Relaxed surfaces of Sc3CO2 (Fddd)

Miller indices refer to the conventional cell with roughly a = 6.4 Å, b = 9.0 Å, c = 19.2 Å. A slab's termination, or an adsorbate's site, needn't be the most stable one. Unless it was free, the lattice is the bulk crystal's, which may come from another functional.

A (010) slab (10 C, 20 O and 30 Sc atoms), relaxed in r2SCAN:
60
Lattice="6.4003 0 0 -3.2001 9.5939 0 0 0 24.0267" pbc="T T F"
O 2.372 0.775 7.531
C 5.616 0.777 7.479
C -0.816 4.02 7.479
O 2.428 4.022 7.531
O -0.852 7.2 7.521
O 2.453 7.191 7.521
Sc 0.748 2.396 7.553
Sc 4.052 2.401 7.553
Sc 0.786 5.567 7.586
Sc 4.048 5.551 7.585
Sc -2.448 8.839 7.585
Sc 0.815 8.824 7.586
Sc 5.568 0.776 9.739
O 0.796 2.391 9.718
O 4.004 2.406 9.718
Sc -0.768 4.021 9.739
C 0.797 5.593 9.741
O 4.005 5.6 9.712
O -2.405 8.791 9.712
C 0.803 8.798 9.741
Sc 2.424 0.777 9.802
Sc 2.376 4.019 9.802
Sc -0.742 7.197 9.784
Sc 2.342 7.194 9.784
C 2.4 0.796 12.013
O 5.6 0.808 12.013
Sc 0.854 2.398 12.013
Sc 3.946 2.398 12.013
O -0.8 3.989 12.013
C 2.4 4.001 12.013
Sc 0.821 5.563 11.982
Sc 3.979 5.563 12.045
O -0.8 7.185 12.013
O 2.4 7.206 12.013
Sc -2.379 8.828 12.045
Sc 0.779 8.828 11.982
Sc 2.376 0.777 14.225
Sc 2.424 4.019 14.225
Sc -0.858 7.197 14.243
Sc 2.458 7.194 14.243
Sc 5.633 0.776 14.288
O 0.796 2.406 14.309
O 4.004 2.391 14.309
Sc -0.832 4.021 14.288
O 0.796 5.6 14.315
C 4.003 5.593 14.286
C -2.403 8.798 14.286
O 0.804 8.791 14.315
Sc 0.752 5.551 16.441
Sc 4.015 5.567 16.441
Sc -2.415 8.824 16.441
Sc 0.848 8.839 16.441
O 2.428 0.775 16.496
C 5.585 0.777 16.548
Sc 0.748 2.401 16.474
Sc 4.052 2.396 16.474
C -0.785 4.02 16.548
O 2.372 4.022 16.496
O -0.748 7.2 16.506
O 2.348 7.191 16.506

A (010) slab with Sc6O4 beyond the crystal's formula (18 C, 40 O and 60 Sc atoms), relaxed in r2SCAN:
118
Lattice="6.4003 0 0 0 19.1877 0 0 0 24.0267" pbc="T T F"
O 2.379 0.823 7.526
C 5.622 0.818 7.469
Sc 0.806 2.349 7.546
Sc 4.01 2.363 7.54
O 2.436 4.027 7.515
O 2.444 7.154 7.515
O 5.545 7.173 7.523
C 2.415 10.371 7.481
O 5.569 10.366 7.531
C 2.385 13.616 7.481
O 5.63 13.623 7.534
O 2.349 16.793 7.524
O 5.652 16.791 7.525
Sc 0.838 5.614 7.568
Sc 3.991 5.608 7.578
Sc 0.807 8.82 7.581
Sc 3.959 8.835 7.583
Sc 0.854 11.988 7.551
Sc 3.946 11.983 7.551
Sc 0.85 15.148 7.586
Sc 3.984 15.164 7.586
Sc 0.752 18.431 7.593
Sc 4.024 18.421 7.584
Sc 5.569 0.794 9.729
O 0.795 2.392 9.732
O 4.006 2.407 9.734
C 0.782 5.576 9.724
O 4.007 5.605 9.737
C 0.8 8.794 9.738
O 3.993 8.79 9.712
Sc 2.366 10.36 9.734
O 0.804 11.996 9.717
O 3.996 11.982 9.718
Sc 2.433 13.614 9.741
O 0.806 15.195 9.71
C 3.997 15.188 9.74
O 0.794 18.385 9.715
C 4.006 18.397 9.738
Sc 2.426 0.79 9.799
Sc 2.378 4.02 9.79
Sc 5.62 4.018 9.815
Sc 2.344 7.176 9.778
Sc 5.657 7.177 9.77
Sc 5.624 10.367 9.8
Sc 5.576 13.613 9.802
Sc 2.461 16.799 9.778
Sc 5.541 16.796 9.781
C 2.4 0.789 12.013
O 5.6 0.809 12.013
Sc 0.859 2.396 12.012
Sc 3.941 2.396 12.015
C 2.4 4.002 12.013
O 5.6 3.982 12.013
Sc 0.829 5.57 11.98
Sc 3.971 5.57 12.047
O 2.4 7.216 12.013
O 5.6 7.188 12.013
Sc 0.777 8.822 11.975
O 2.4 10.392 12.013
C 5.6 10.382 12.013
Sc 0.748 11.993 12.013
Sc 4.052 11.993 12.013
O 2.4 13.583 12.013
C 5.6 13.594 12.013
Sc 0.78 15.154 12.045
Sc 4.021 15.154 11.981
O 2.4 16.783 12.013
O 5.6 16.805 12.013
Sc 0.822 18.428 12.048
Sc 3.978 18.428 11.979
Sc 4.023 8.822 12.052
Sc 2.374 0.79 14.227
Sc 2.422 4.02 14.236
Sc 5.581 4.018 14.212
Sc 2.456 7.176 14.249
Sc 5.577 10.367 14.227
Sc 5.624 13.613 14.225
Sc 2.339 16.799 14.249
Sc 5.659 16.796 14.246
Sc 5.632 0.794 14.297
O 0.794 2.407 14.293
O 4.005 2.392 14.294
O 0.793 5.605 14.289
C 4.018 5.576 14.303
Sc 5.544 7.177 14.257
O 0.807 8.79 14.315
C 4 8.794 14.289
Sc 2.434 10.36 14.293
O 0.805 11.982 14.309
O 3.996 11.996 14.309
Sc 2.367 13.614 14.286
C 0.803 15.188 14.286
O 3.995 15.195 14.317
C 0.794 18.397 14.289
O 4.006 18.385 14.312
Sc 0.809 5.608 16.449
Sc 0.841 8.835 16.443
Sc 3.994 8.82 16.446
Sc 3.95 15.148 16.441
Sc 0.816 15.164 16.441
Sc 0.776 18.421 16.443
Sc 4.048 18.431 16.434
O 2.421 0.823 16.501
Sc 3.994 2.349 16.48
Sc 0.79 2.363 16.487
O 2.365 4.027 16.511
Sc 3.962 5.614 16.459
O 2.356 7.154 16.512
O 5.655 7.173 16.504
C 2.385 10.371 16.545
O 5.631 10.366 16.496
Sc 0.854 11.983 16.475
Sc 3.947 11.988 16.476
C 2.415 13.616 16.545
O 5.571 13.623 16.492
O 2.451 16.793 16.503
O 5.548 16.791 16.501
C 5.578 0.818 16.558

A (010) slab with Sc6O4 beyond the crystal's formula (8 C, 20 O and 30 Sc atoms), relaxed in r2SCAN:
58
Lattice="6.4003 0 0 -3.2001 9.5939 0 0 0 24.0267" pbc="T T F"
O 2.377 0.822 7.522
C 5.621 0.82 7.466
Sc 0.804 2.34 7.543
Sc 4.009 2.352 7.537
O 2.439 4.03 7.514
O -0.854 7.172 7.517
O 2.442 7.162 7.511
Sc 0.837 5.624 7.567
Sc 3.989 5.617 7.578
Sc -2.441 8.83 7.587
Sc 0.815 8.82 7.577
Sc 5.567 0.783 9.724
O 0.794 2.388 9.731
O 4.006 2.403 9.732
C 0.783 5.579 9.724
O 4.007 5.608 9.738
O -2.408 8.79 9.718
C 0.803 8.799 9.735
Sc 2.426 0.784 9.799
Sc -0.78 4.018 9.816
Sc 2.378 4.021 9.79
Sc -0.741 7.185 9.766
Sc 2.344 7.184 9.776
C 2.4 0.783 12.013
O 5.6 0.801 12.013
Sc 0.857 2.396 12.012
Sc 3.943 2.396 12.015
O -0.8 3.982 12.013
C 2.4 4.001 12.013
Sc 0.829 5.57 11.98
Sc 3.971 5.57 12.047
O -0.8 7.193 12.013
O 2.4 7.218 12.013
Sc 0.777 8.827 11.972
Sc -2.377 8.827 12.055
Sc 2.375 0.784 14.228
Sc -0.82 4.018 14.211
Sc 2.422 4.021 14.237
Sc 5.633 0.783 14.303
O 0.795 2.403 14.295
O 4.007 2.388 14.295
O 0.794 5.608 14.289
C 4.017 5.579 14.303
Sc -0.859 7.185 14.261
Sc 2.456 7.184 14.251
C -2.403 8.799 14.292
O 0.808 8.79 14.309
Sc 0.812 5.617 16.449
Sc -2.416 8.82 16.45
Sc 0.841 8.83 16.439
O 2.423 0.822 16.505
Sc 3.996 2.34 16.483
Sc 0.792 2.352 16.49
O 2.361 4.03 16.513
Sc 3.963 5.624 16.46
O -0.746 7.172 16.51
O 2.358 7.162 16.516
C 5.58 0.82 16.561

A (010) slab with CSc3 beyond the crystal's formula (20 C, 38 O and 60 Sc atoms), relaxed in r2SCAN:
118
Lattice="6.4003 0 0 0 19.1877 0 0 0 24.0267" pbc="T T F"
O 2.372 0.76 7.536
C 5.615 0.765 7.487
O 2.427 4 7.525
C 5.587 4.006 7.482
Sc 0.836 5.516 7.547
O 2.467 7.191 7.523
Sc 0.851 8.864 7.543
Sc 3.947 8.87 7.548
C 2.422 10.392 7.483
O 5.577 10.407 7.535
C 2.387 13.626 7.488
O 5.63 13.626 7.538
O 2.349 16.795 7.526
O 5.654 16.783 7.529
Sc 0.747 2.378 7.556
Sc 4.055 2.384 7.553
Sc 4.001 5.512 7.551
Sc 0.848 12.008 7.559
Sc 3.958 12.006 7.556
Sc 0.849 15.148 7.589
Sc 3.986 15.164 7.589
Sc 0.754 18.428 7.59
Sc 4.013 18.413 7.59
Sc 5.567 0.775 9.742
O 0.794 2.384 9.721
O 4.005 2.401 9.721
Sc 5.633 4.036 9.723
C 0.802 5.593 9.729
O 3.999 5.584 9.722
C 0.804 8.799 9.729
O 3.988 8.807 9.723
Sc 2.374 10.367 9.742
O 0.803 12.007 9.723
O 3.999 11.991 9.722
Sc 2.434 13.616 9.742
O 0.805 15.196 9.714
C 3.998 15.188 9.744
O 0.795 18.383 9.714
C 4.003 18.39 9.744
Sc 2.425 0.776 9.805
Sc 2.383 4.02 9.805
Sc 2.346 7.199 9.755
Sc 5.645 7.196 9.814
Sc 5.626 10.356 9.793
Sc 5.577 13.616 9.806
Sc 2.458 16.79 9.79
Sc 5.541 16.787 9.789
C 2.4 0.795 12.013
O 5.6 0.811 12.013
Sc 0.855 2.4 12.012
Sc 3.945 2.4 12.015
C 2.4 3.995 12.013
O 5.6 3.988 12.013
Sc 0.829 5.563 11.98
Sc 3.971 5.563 12.046
O 2.4 7.207 12.013
O 5.6 7.181 12.013
Sc 0.786 8.83 11.981
Sc 4.015 8.83 12.046
O 2.4 10.413 12.013
C 5.6 10.39 12.013
Sc 0.745 11.991 12.012
Sc 4.056 11.991 12.015
O 2.4 13.582 12.013
C 5.6 13.593 12.013
Sc 0.78 15.16 12.043
Sc 4.02 15.16 11.983
O 2.4 16.779 12.013
O 5.6 16.801 12.013
Sc 0.822 18.418 12.044
Sc 3.978 18.418 11.983
Sc 2.376 0.776 14.222
Sc 2.418 4.02 14.222
Sc 5.556 7.196 14.213
Sc 5.575 10.356 14.234
Sc 5.624 13.616 14.221
Sc 2.342 16.79 14.237
Sc 5.659 16.787 14.238
Sc 5.634 0.775 14.285
O 0.795 2.401 14.306
O 4.006 2.384 14.305
Sc 5.567 4.036 14.304
O 0.801 5.584 14.305
C 3.998 5.593 14.298
Sc 2.454 7.199 14.272
O 0.812 8.807 14.304
C 3.996 8.799 14.298
Sc 2.427 10.367 14.285
O 0.801 11.991 14.305
O 3.997 12.007 14.304
Sc 2.366 13.616 14.285
C 0.802 15.188 14.283
O 3.996 15.196 14.313
C 0.797 18.39 14.283
O 4.005 18.383 14.313
Sc 3.951 15.148 16.438
Sc 0.814 15.164 16.437
Sc 0.787 18.413 16.437
Sc 4.047 18.428 16.437
O 2.428 0.76 16.491
C 5.585 0.765 16.539
Sc 0.745 2.384 16.473
Sc 4.053 2.378 16.471
O 2.374 4 16.502
C 5.614 4.006 16.545
Sc 0.799 5.512 16.476
Sc 3.964 5.516 16.48
O 2.333 7.191 16.504
Sc 0.854 8.87 16.479
Sc 3.949 8.864 16.484
C 2.379 10.392 16.543
O 5.623 10.407 16.491
Sc 0.842 12.006 16.471
Sc 3.952 12.008 16.468
C 2.414 13.626 16.539
O 5.57 13.626 16.489
O 2.451 16.795 16.501
O 5.546 16.783 16.498

A (010) slab with Sc6O2 beyond the crystal's formula (18 C, 38 O and 60 Sc atoms), relaxed in r2SCAN:
116
Lattice="6.4003 0 0 0 19.1877 0 0 0 24.0267" pbc="T T F"
O 2.374 0.781 7.525
C 5.619 0.79 7.473
Sc 0.792 2.286 7.524
Sc 4.016 2.303 7.518
Sc 0.802 5.702 7.54
O 2.451 7.207 7.523
O 5.555 7.207 7.507
C 2.418 10.395 7.488
O 5.574 10.394 7.536
C 2.385 13.619 7.483
O 5.63 13.623 7.537
O 2.348 16.783 7.528
O 5.647 16.77 7.525
Sc 4.005 5.682 7.569
Sc 0.816 8.845 7.583
Sc 3.961 8.859 7.584
Sc 0.854 11.994 7.551
Sc 3.949 11.993 7.552
Sc 0.847 15.145 7.585
Sc 3.984 15.163 7.587
Sc 0.753 18.396 7.6
Sc 4.016 18.391 7.591
Sc 5.565 0.784 9.734
O 0.78 2.377 9.73
O 4.021 2.39 9.745
C 0.784 5.578 9.702
O 4.013 5.627 9.75
C 0.802 8.805 9.741
O 3.995 8.803 9.713
Sc 2.368 10.368 9.74
O 0.805 12.002 9.72
O 3.997 11.988 9.721
Sc 2.433 13.615 9.741
O 0.805 15.189 9.712
C 3.997 15.183 9.743
O 0.795 18.369 9.721
C 4.002 18.385 9.743
Sc 2.426 0.785 9.803
Sc 2.399 4.01 9.802
Sc 5.616 4.02 9.772
Sc 2.343 7.18 9.786
Sc 5.653 7.187 9.777
Sc 5.625 10.371 9.803
Sc 5.576 13.613 9.805
Sc 2.459 16.793 9.787
Sc 5.54 16.791 9.786
C 2.4 0.789 12.013
O 5.6 0.799 12.013
Sc 0.849 2.395 12.009
Sc 3.951 2.395 12.017
C 2.4 3.999 12.013
O 5.6 3.982 12.013
Sc 0.818 5.566 11.98
Sc 3.982 5.566 12.046
O 2.4 7.213 12.013
O 5.6 7.193 12.013
Sc 0.777 8.824 11.977
Sc 4.023 8.824 12.05
O 2.4 10.395 12.013
C 5.6 10.387 12.013
Sc 0.748 11.996 12.013
Sc 4.053 11.996 12.013
O 2.4 13.582 12.013
C 5.6 13.594 12.013
Sc 0.78 15.15 12.045
Sc 4.02 15.15 11.982
O 2.4 16.779 12.013
O 5.6 16.8 12.013
Sc 0.821 18.423 12.046
Sc 3.979 18.423 11.981
Sc 2.374 0.785 14.224
Sc 2.401 4.01 14.225
Sc 2.458 7.18 14.24
Sc 5.547 7.187 14.25
Sc 5.575 10.371 14.223
Sc 5.624 13.613 14.222
Sc 2.341 16.793 14.24
Sc 5.66 16.791 14.241
Sc 5.635 0.784 14.293
O 0.779 2.39 14.281
O 4.02 2.377 14.297
Sc 5.584 4.02 14.255
O 0.787 5.627 14.277
C 4.016 5.578 14.325
O 0.805 8.803 14.313
C 3.998 8.805 14.285
Sc 2.432 10.368 14.287
O 0.803 11.988 14.306
O 3.995 12.002 14.306
Sc 2.368 13.615 14.285
C 0.804 15.183 14.283
O 3.995 15.189 14.315
C 0.798 18.385 14.284
O 4.005 18.369 14.306
Sc 3.984 8.845 16.443
Sc 0.839 8.859 16.443
Sc 3.953 15.145 16.441
Sc 0.816 15.163 16.44
Sc 0.785 18.391 16.436
Sc 4.047 18.396 16.427
O 2.426 0.781 16.501
Sc 0.784 2.303 16.508
Sc 4.008 2.286 16.503
Sc 0.796 5.682 16.458
Sc 3.999 5.702 16.487
O 2.349 7.207 16.504
O 5.645 7.207 16.519
C 2.382 10.395 16.539
O 5.627 10.394 16.491
Sc 0.851 11.993 16.475
Sc 3.946 11.994 16.475
C 2.416 13.619 16.543
O 5.571 13.623 16.49
O 2.452 16.783 16.498
O 5.553 16.77 16.502
C 5.582 0.79 16.553

A (010) slab with Sc18O12 beyond the crystal's formula (14 C, 40 O and 60 Sc atoms), relaxed in r2SCAN:
114
Lattice="6.4003 0 0 0 19.1877 0 0 0 24.0267" pbc="T T F"
O 2.379 0.809 7.515
O 2.414 3.998 7.52
O 2.436 7.161 7.514
O 5.544 7.164 7.513
C 2.421 10.413 7.466
O 5.578 10.412 7.528
Sc 0.806 11.943 7.544
O 5.643 13.613 7.509
O 2.362 16.807 7.511
O 5.648 16.779 7.508
Sc 0.848 2.391 7.556
Sc 3.947 2.421 7.555
Sc 0.831 5.626 7.567
Sc 3.98 5.62 7.587
Sc 0.816 8.818 7.579
Sc 3.957 8.828 7.59
Sc 4.009 11.932 7.551
Sc 0.778 15.216 7.584
Sc 4.047 15.219 7.566
Sc 0.83 18.36 7.589
Sc 3.962 18.358 7.566
C 0.778 5.579 9.722
O 4.003 5.616 9.743
C 0.803 8.797 9.737
O 3.99 8.789 9.72
Sc 2.367 10.375 9.726
O 0.806 11.997 9.734
O 3.995 11.982 9.734
O 0.808 15.201 9.743
C 3.989 15.176 9.725
O 0.797 18.374 9.744
C 4.017 18.405 9.722
Sc 2.423 0.786 9.788
Sc 5.579 0.795 9.767
O 0.804 2.387 9.757
O 3.994 2.406 9.758
Sc 2.378 4.009 9.792
Sc 5.617 3.994 9.785
Sc 2.34 7.182 9.778
Sc 5.657 7.182 9.768
Sc 5.625 10.377 9.801
Sc 2.425 13.621 9.803
Sc 5.579 13.619 9.787
Sc 2.458 16.789 9.766
Sc 5.547 16.793 9.765
C 2.4 0.784 12.013
O 5.6 0.81 12.013
Sc 0.858 2.397 12.013
Sc 3.942 2.397 12.013
C 2.4 4.007 12.013
O 5.6 3.981 12.013
Sc 0.825 5.563 11.977
Sc 3.975 5.563 12.049
O 2.4 7.212 12.013
O 5.6 7.186 12.013
Sc 0.777 8.826 11.973
O 2.4 10.398 12.013
C 5.6 10.379 12.013
Sc 0.744 11.99 12.015
Sc 4.057 11.99 12.012
O 2.4 13.58 12.013
C 5.6 13.599 12.013
Sc 4.03 15.17 11.975
O 2.4 16.78 12.013
O 5.6 16.808 12.013
Sc 3.976 18.417 11.972
Sc 4.024 8.826 12.054
Sc 0.77 15.17 12.052
Sc 0.824 18.417 12.055
Sc 2.377 0.786 14.239
Sc 2.422 4.009 14.235
Sc 5.584 3.994 14.242
Sc 2.461 7.182 14.249
Sc 5.576 10.377 14.225
Sc 2.375 13.621 14.224
Sc 5.621 13.619 14.24
Sc 5.622 0.795 14.259
O 0.807 2.406 14.268
O 3.997 2.387 14.27
O 0.797 5.616 14.284
C 4.023 5.579 14.305
Sc 5.543 7.182 14.259
O 0.81 8.789 14.306
C 3.998 8.797 14.29
Sc 2.433 10.375 14.301
O 0.806 11.982 14.293
O 3.994 11.997 14.292
C 0.812 15.176 14.302
O 3.993 15.201 14.284
Sc 2.342 16.789 14.26
Sc 5.653 16.793 14.262
C 0.783 18.405 14.305
O 4.003 18.374 14.283
Sc 0.82 5.62 16.439
Sc 0.843 8.828 16.437
Sc 3.984 8.818 16.448
Sc 4.022 15.216 16.443
Sc 3.97 18.36 16.438
O 2.421 0.809 16.512
Sc 0.853 2.421 16.472
Sc 3.952 2.391 16.47
O 2.386 3.998 16.507
Sc 3.97 5.626 16.46
O 2.364 7.161 16.513
O 5.656 7.164 16.514
O 5.623 10.412 16.499
Sc 0.791 11.932 16.476
Sc 3.994 11.943 16.482
O 5.558 13.613 16.518
Sc 0.753 15.219 16.46
O 2.438 16.807 16.515
O 5.552 16.779 16.519
Sc 0.839 18.358 16.461
C 2.379 10.413 16.561
